Relaxed structures from a DFT study of cyclo[CH2CH2CH2CHCH] adsorbed on Ru/Si-terminated CsCl-type RuSi(110)

They can include metastable forms and reference structures, such as a clean host or a free molecule. Learned potentials proposed many of the starting structures, and made any amorphous part.

A slab (C5H8Ru32Si32), relaxed in rev-vdW-DF2 with the first 32 atoms held:
77
Lattice="10.1525 0 0 -3.3842 9.5719 0 0 0 22.5" pbc="T T F"
Ru 0.846 1.196 6
Si 3.384 1.196 6
Ru 5.922 1.196 6
Si 8.46 1.196 6
Si 0 3.59 6
Ru 2.538 3.59 6
Si 5.076 3.59 6
Ru 7.614 3.59 6
Ru -0.846 5.982 6
Si 1.692 5.982 6
Ru 4.23 5.982 6
Si 6.768 5.982 6
Si -1.692 8.375 6
Ru 0.846 8.375 6
Si 3.384 8.375 6
Ru 5.922 8.375 6
Si 0 0 8.072
Ru 2.538 0 8.072
Si 5.076 0 8.072
Ru 7.614 0 8.072
Ru -0.846 2.393 8.072
Si 1.692 2.393 8.072
Ru 4.23 2.393 8.072
Si 6.768 2.393 8.072
Si -1.692 4.786 8.072
Ru 0.846 4.786 8.072
Si 3.384 4.786 8.072
Ru 5.922 4.786 8.072
Ru -2.538 7.179 8.072
Si 0 7.179 8.072
Ru 2.538 7.179 8.072
Si 5.076 7.179 8.072
Ru 0.838 1.193 10.092
Ru 5.923 1.197 10.077
Ru 2.538 3.59 10.077
Ru 7.613 3.598 10.097
Ru -0.89 6.012 10.135
Ru 4.239 5.984 10.097
Ru 5.965 8.345 10.135
Ru 0.846 8.367 10.092
Si 3.384 1.195 10.163
Si 8.455 1.207 10.179
Si 0.005 3.58 10.183
Si 5.073 3.585 10.173
Si 1.703 5.98 10.179
Si 6.767 5.98 10.222
Si -1.693 8.374 10.226
Si 3.373 8.377 10.183
Ru 2.557 0.028 12.123
Ru 7.612 0.007 12.11
Ru 4.222 2.381 12.109
Ru 9.298 2.396 12.137
Ru 0.853 4.785 12.109
Ru 5.9 4.758 12.142
Ru 2.543 7.172 12.136
Si 0.001 0.023 12.211
Si -1.684 4.776 12.207
Si 0.023 7.189 12.209
Si 5.064 7.185 12.204
Si 5.091 0.004 12.295
Si 1.691 2.408 12.295
Si 6.755 2.369 12.279
Si 3.364 4.764 12.277
Ru 7.607 7.165 12.352
H 6.013 4.992 14.343
C -1.917 6.82 14.582
C 7.102 7.658 14.583
H -0.908 7.226 14.679
H -2.956 8.741 14.683
H 8.38 4.617 14.892
H 4.954 7.145 14.884
C 6.371 5.48 15.291
C 7.902 5.522 15.299
C 5.959 6.955 15.296
H 5.933 4.889 16.108
H -1.885 5.628 16.339
H 5.946 7.338 16.335

A slab (C5H8Ru32Si32), relaxed in rev-vdW-DF2 with the first 32 atoms held:
77
Lattice="10.1525 0 0 -3.3842 9.5719 0 0 0 22.5" pbc="T T F"
Ru 0.846 1.196 6
Si 3.384 1.196 6
Ru 5.922 1.196 6
Si 8.46 1.196 6
Si 0 3.59 6
Ru 2.538 3.59 6
Si 5.076 3.59 6
Ru 7.614 3.59 6
Ru -0.846 5.982 6
Si 1.692 5.982 6
Ru 4.23 5.982 6
Si 6.768 5.982 6
Si -1.692 8.375 6
Ru 0.846 8.375 6
Si 3.384 8.375 6
Ru 5.922 8.375 6
Si 0 0 8.072
Ru 2.538 0 8.072
Si 5.076 0 8.072
Ru 7.614 0 8.072
Ru -0.846 2.393 8.072
Si 1.692 2.393 8.072
Ru 4.23 2.393 8.072
Si 6.768 2.393 8.072
Si -1.692 4.786 8.072
Ru 0.846 4.786 8.072
Si 3.384 4.786 8.072
Ru 5.922 4.786 8.072
Ru -2.538 7.179 8.072
Si 0 7.179 8.072
Ru 2.538 7.179 8.072
Si 5.076 7.179 8.072
Ru 0.846 1.196 10.078
Ru 5.915 1.195 10.092
Ru 2.55 3.589 10.09
Ru 7.613 3.591 10.079
Ru -0.839 5.989 10.093
Ru 4.175 6.019 10.142
Ru 0.892 8.343 10.133
Ru 5.918 8.365 10.092
Si 3.381 1.205 10.182
Si 8.463 1.2 10.167
Si -0.002 3.586 10.167
Si 5.079 3.581 10.184
Si 1.681 5.976 10.204
Si 6.778 5.98 10.181
Si -1.701 8.376 10.18
Si 3.388 8.38 10.211
Ru 2.53 0.002 12.111
Ru 7.636 0.027 12.116
Ru -0.848 2.396 12.111
Ru 4.233 2.391 12.141
Ru 0.843 4.748 12.114
Ru 5.92 4.79 12.11
Ru -2.53 7.174 12.132
Si 5.065 0.021 12.211
Si 3.388 4.772 12.217
Si -0.012 7.176 12.226
Si 5.105 7.191 12.217
Si 0.012 0.01 12.291
Si 1.684 2.37 12.285
Si 6.774 2.413 12.29
Si 8.448 4.776 12.291
Ru 2.513 7.2 12.366
H 3.896 6.21 14.625
C 2.865 6.567 14.578
C 2.557 7.939 14.576
H 3.346 8.699 14.585
H -0.138 6.652 14.74
H 1.469 4.863 14.831
H 0.6 8.936 14.899
C 1.787 5.798 15.324
C 1.28 8.195 15.354
C 0.635 6.805 15.511
H 2.215 5.502 16.301
H 1.58 8.605 16.337
H 0.128 6.687 16.479

A slab (C5H8Ru32Si32), relaxed in rev-vdW-DF2 with the first 32 atoms held:
77
Lattice="10.1525 0 0 -3.3842 9.5719 0 0 0 22.5" pbc="T T F"
Ru 0.846 1.196 6
Si 3.384 1.196 6
Ru 5.922 1.196 6
Si 8.46 1.196 6
Si 0 3.59 6
Ru 2.538 3.59 6
Si 5.076 3.59 6
Ru 7.614 3.59 6
Ru -0.846 5.982 6
Si 1.692 5.982 6
Ru 4.23 5.982 6
Si 6.768 5.982 6
Si -1.692 8.375 6
Ru 0.846 8.375 6
Si 3.384 8.375 6
Ru 5.922 8.375 6
Si 0 0 8.072
Ru 2.538 0 8.072
Si 5.076 0 8.072
Ru 7.614 0 8.072
Ru -0.846 2.393 8.072
Si 1.692 2.393 8.072
Ru 4.23 2.393 8.072
Si 6.768 2.393 8.072
Si -1.692 4.786 8.072
Ru 0.846 4.786 8.072
Si 3.384 4.786 8.072
Ru 5.922 4.786 8.072
Ru -2.538 7.179 8.072
Si 0 7.179 8.072
Ru 2.538 7.179 8.072
Si 5.076 7.179 8.072
Ru 0.838 1.189 10.092
Ru 5.924 1.196 10.079
Ru 2.537 3.589 10.078
Ru 7.619 3.598 10.093
Ru -0.892 6.015 10.133
Ru 4.226 5.993 10.09
Ru 5.976 8.336 10.142
Ru 0.847 8.368 10.092
Si 3.387 1.2 10.168
Si 8.455 1.205 10.181
Si 0.003 3.581 10.18
Si 5.073 3.586 10.166
Si 1.702 5.982 10.182
Si 6.765 5.97 10.205
Si -1.689 8.38 10.211
Si 3.375 8.375 10.184
Ru 2.556 0.029 12.116
Ru 4.234 2.392 12.111
Ru 9.299 2.399 12.132
Ru 0.851 4.779 12.111
Ru 5.887 4.77 12.114
Ru 2.535 7.181 12.141
Ru 4.235 9.571 12.11
Si 0.002 0.031 12.217
Si 8.461 4.773 12.226
Si 0.023 7.174 12.211
Si 5.062 7.177 12.217
Si 5.093 0.012 12.29
Si 1.698 2.408 12.291
Si 6.763 2.377 12.291
Si 3.365 4.771 12.284
Ru -2.51 7.162 12.366
C 6.928 7.281 14.578
C -1.828 7.449 14.576
H 6.248 8.135 14.624
H -1.374 8.444 14.585
H 8.007 4.48 14.736
H 5.784 5.399 14.833
H -0.237 5.935 14.899
C 6.561 6.009 15.325
C -1.162 6.329 15.354
C 7.894 5.258 15.51
H 6.143 6.314 16.302
H -0.875 6.748 16.336
H 7.952 4.738 16.476
